Relaxed structures from a DFT study of the aqueous cleavage of the Si-Br bond of Si(SiH3)3-Br (a cluster model of silicon after a halogen's etch) by acid hydrolysis with H3O⁺; 3 further explicit waters

They can include metastable forms and fragments. Learned potentials proposed many of the starting structures.

The reactants' complex (1 Br, 18 H, 4 O and 4 Si atoms, charge +1, singlet), relaxed in B3LYP-D4 in a continuum of water:
27
pbc="F F F"
Si 0.454 2.14 -1.606
Si 1.676 0.282 -0.851
Si 2.295 0.3 1.414
Si 1.054 -1.801 -1.74
Br 3.732 0.629 -1.892
O -1.536 1.856 2.028
O -2.822 -0.424 -1.318
O -1.075 -0.187 0.545
O -0.873 -2.334 1.936
H 1.2 3.368 -1.228
H 0.358 2.069 -3.087
H -0.91 2.199 -1.029
H 2.869 1.633 1.731
H 1.156 0.028 2.323
H 3.341 -0.736 1.617
H -0.273 -2.255 -1.262
H 1.03 -1.685 -3.221
H 2.083 -2.8 -1.352
H -1.492 1.651 2.976
H -0.849 2.527 1.885
H -1.272 0.611 1.155
H -2.411 -0.25 -2.181
H -3.543 0.223 -1.25
H -1.023 -1.049 1.093
H -1.796 -0.269 -0.177
H -1.412 -3.065 1.591
H 0.041 -2.66 1.902

The products' complex (1 Br, 18 H, 4 O and 4 Si atoms, charge +1, singlet), relaxed in B3LYP-D4 in a continuum of water:
27
pbc="F F F"
Si -0.501 0.565 3.531
Si 0.084 0.835 1.269
Si 0.741 3.044 0.818
Si 1.813 -0.644 0.665
Br -2.572 -2.29 0.609
O -1.279 0.584 0.278
O -0.454 -3.087 -1.494
O -1.238 0.952 -2.195
O 0.202 -1.078 -2.963
H 0.647 1.012 4.364
H -1.69 1.395 3.86
H -0.799 -0.855 3.849
H 0.952 3.216 -0.644
H 2.013 3.332 1.529
H -0.297 4.01 1.266
H 3.007 -0.366 1.507
H 1.406 -2.06 0.861
H 2.181 -0.454 -0.764
H -1.757 -0.284 0.396
H -0.183 -2.277 -2.071
H -1.267 0.844 -1.146
H 0.343 -3.412 -1.032
H -1.138 -2.799 -0.782
H -0.796 1.796 -2.406
H -0.66 0.196 -2.553
H 1.148 -0.877 -2.846
H 0.094 -1.299 -3.906

An intermediate (1 Br, 18 H, 4 O and 4 Si atoms, charge +1, singlet), relaxed in B3LYP-D4 in a continuum of water:
27
pbc="F F F"
Si -0.615 -2.059 0.848
Si -0.29 0.166 1.501
Si -2.153 1.562 1.734
Si 1.732 0.759 2.517
Br -0.972 -0.726 3.972
O -1.463 0.373 -2.288
O 0.539 -0.88 -3.292
O 2.263 -0.352 -1.465
O 0.21 0.873 -0.248
H -0.355 -2.228 -0.61
H -2.014 -2.481 1.114
H 0.311 -2.958 1.583
H -1.968 2.472 2.893
H -3.381 0.754 1.937
H -2.349 2.399 0.516
H 2.667 1.369 1.529
H 1.492 1.751 3.595
H 2.391 -0.44 3.092
H -0.477 0.786 -0.966
H -1.816 1.118 -2.803
H -2.227 -0.187 -2.067
H 0.799 -0.514 -4.158
H -0.302 -0.385 -2.965
H 1.291 -0.692 -2.617
H 3.049 0.161 -1.721
H 2.596 -1.133 -0.99
H 1.044 0.494 -0.641
